Relaxed structures from a DFT study of the aqueous oxidation of the Ge-Si bond of GeH(SiH3)(OH)-SiH3 (a cluster model of SiGe) by H2O2; 3 further explicit waters, multistep oxidation

They can include metastable forms and fragments. Learned potentials proposed many of the starting structures.

The reactants' complex (1 Ge, 16 H, 6 O and 2 Si atoms, singlet), relaxed in B3LYP-D4 in a continuum of water:
25
pbc="F F F"
O 0.504 0.281 0.36
Ge 1.215 1.381 -0.947
Si 1.95 -0.22 -2.567
Si -0.557 2.856 -1.614
O -2.371 -0.961 1.101
O -1.828 -0.962 -0.236
O 1.465 -2.096 1.224
O -0.968 -3.018 2.051
O -1.164 1.261 2.287
H 0.073 0.775 1.102
H 2.385 2.14 -0.279
H 2.897 -1.173 -1.933
H 2.624 0.472 -3.694
H 0.774 -0.967 -3.08
H -1.65 2.065 -2.232
H -0.049 3.845 -2.599
H -1.086 3.572 -0.425
H 1.795 -2.575 0.449
H -0.949 -0.506 -0.112
H -0.947 -3.084 3.018
H 1.182 -1.21 0.878
H -0.051 -2.744 1.787
H -1.911 -1.748 1.521
H -1.735 0.536 1.941
H -1.596 2.08 1.999

The products' complex (1 Ge, 16 H, 6 O and 2 Si atoms, singlet), relaxed in B3LYP-D4 in a continuum of water:
25
pbc="F F F"
O 1.576 -0.687 -0.759
Ge 0.282 -1.82 -0.195
Si -1.163 -2.531 -1.966
Si -0.865 -0.614 2.534
O 0.375 3.049 1.037
O -0.773 -0.796 0.896
O 0.435 1.05 -2.519
O -1.358 1.579 -0.534
O 2.346 1.148 1.138
H 2.091 0.451 0.483
H 1.015 -2.818 0.713
H -2.102 -3.541 -1.421
H -1.909 -1.347 -2.453
H -0.351 -3.119 -3.057
H -1.704 -1.683 3.132
H -1.482 0.705 2.81
H 0.488 -0.672 3.144
H 2.359 0.695 1.995
H -0.294 1.274 -1.883
H 1.23 -0.08 -1.466
H -0.004 0.628 -3.274
H -0.79 2.184 0.003
H -1.282 0.724 -0.061
H 1.116 2.392 1.093
H 0.762 3.828 0.609

An intermediate (1 Ge, 16 H, 6 O and 2 Si atoms, singlet), relaxed in B3LYP-D4 in a continuum of water:
25
pbc="F F F"
O 0.208 0.457 -1.7
Ge -0.466 2.028 -0.524
Si -2.576 2.175 -1.758
Si 0.199 0.689 2.036
O 1.139 -1.466 3.169
O 0.584 -0.163 3.513
O -0.906 -1.866 -0.92
O 2.665 -0.289 -1.091
O 1.581 -2.327 0.377
H 1.177 0.254 -1.508
H 0.33 3.068 -1.423
H -3.291 3.44 -1.408
H -3.504 1.063 -1.394
H -2.461 2.146 -3.247
H 1.51 0.782 1.368
H -0.312 1.904 2.702
H -0.78 -0.214 1.4
H 0.687 -2.266 -0.021
H -1.651 -1.745 -0.308
H -1.23 -2.473 -1.604
H 2.376 -1.033 -0.502
H -0.265 -0.388 -1.464
H 3.076 0.357 -0.495
H 1.459 -2.059 1.309
H 0.449 -2.073 3.496

An intermediate (1 Ge, 16 H, 6 O and 2 Si atoms, singlet), relaxed in B3LYP-D4 in a continuum of water:
25
pbc="F F F"
O 0.252 -0.232 2.07
Ge 1.072 -1.55 0.681
Si -0.961 -2.918 0.591
Si -0.786 -0.384 -3.127
O -0.389 0.594 -1.795
O 1.056 0.677 -1.69
O 1.387 2.947 -0.034
O 1.994 1.727 2.336
O -1.648 0.975 0.674
H 0.92 0.501 2.247
H 1.776 -2.388 1.832
H -0.664 -4.232 -0.057
H -1.619 -3.229 1.897
H -2.013 -2.278 -0.256
H -2.264 -0.345 -3.102
H -0.227 0.215 -4.357
H -0.255 -1.748 -2.916
H 0.516 3.371 0.02
H 1.259 -0.034 -0.998
H 1.262 2.197 -0.655
H -2.479 0.476 0.663
H 1.803 2.335 3.067
H 1.789 2.236 1.509
H -0.516 0.233 1.621
H -1.264 0.852 -0.222
